Tetragonal Cu4Ga2N from first principles

Cu4Ga2N was built from Mg4Ga2N (I41/amd; itself a constructed crystal) by replacing Mg by Cu.

VASP relaxed the cell in r2SCAN, with PBE PAW potentials (N, Cu, Ga_d), a 520 eV cutoff, Gaussian smearing of 0.1 eV. A copy was also relaxed with PBEsol (Quantum ESPRESSO) and the machine-learned potential PET-MAD-S 1.6.

Computing times, on virtual CPUs of a shared AMD EPYC server
Method | k-points | One run
r2SCAN (VASP) | 8×8×8 | not given
PBEsol (Quantum ESPRESSO) | 8×8×8 | 4.3 min on 16 CPUs
PET-MAD-S 1.6 | n/a | under 1 s on 1 CPU
One run is the wall time to compute the 14-atom cell from scratch, at fixed geometry with those k-points, plus any analysis of its bands, orbitals and charges, which differs between methods.

The density of states is a broadened average over interpolated bands, and can be 20% or more from the value at the Fermi level itself.

Method | Formation energy (eV/atom) | Volume per atom (Å³) | Bulk modulus (GPa) | Density of states within 0.4 eV of E_F (states/eV per atom)
r2SCAN | 0.184 | 12.75 | n/a | 0.36
PBEsol | 0.163 | 12.47 | n/a | 0.37
PET-MAD-S 1.6 | 0.183 | 12.42 | 121 | n/a

It has no band gap in r2SCAN.

At 0 K, PET-MAD-S 1.6 finds no imaginary vibration in a supercell of 56 atoms. In r2SCAN it is unstable against its elements.

The crystal is tetragonal (I41/amd). Its primitive cell in fractional coordinates:
a, b, c = 3.689, 3.689, 13.374 Å; α, β, γ = 97.93°, 82.07°, 90°
N 0.25 0.25 0.5
N 0.5 0.5 0
Cu 0.7716 0.2284 0.4567
Cu 0.9784 0.5216 0.0433
Cu 0.5216 0.9784 0.9567
Cu 0.2284 0.7716 0.5433
Cu 0.4096 0.5904 0.1808
Cu 0.3404 0.1596 0.3192
Cu 0.1596 0.3404 0.6808
Cu 0.5904 0.4096 0.8192
Ga 0.9127 0.0873 0.1746
Ga 0.8373 0.6627 0.3254
Ga 0.6627 0.8373 0.6746
Ga 0.0873 0.9127 0.8254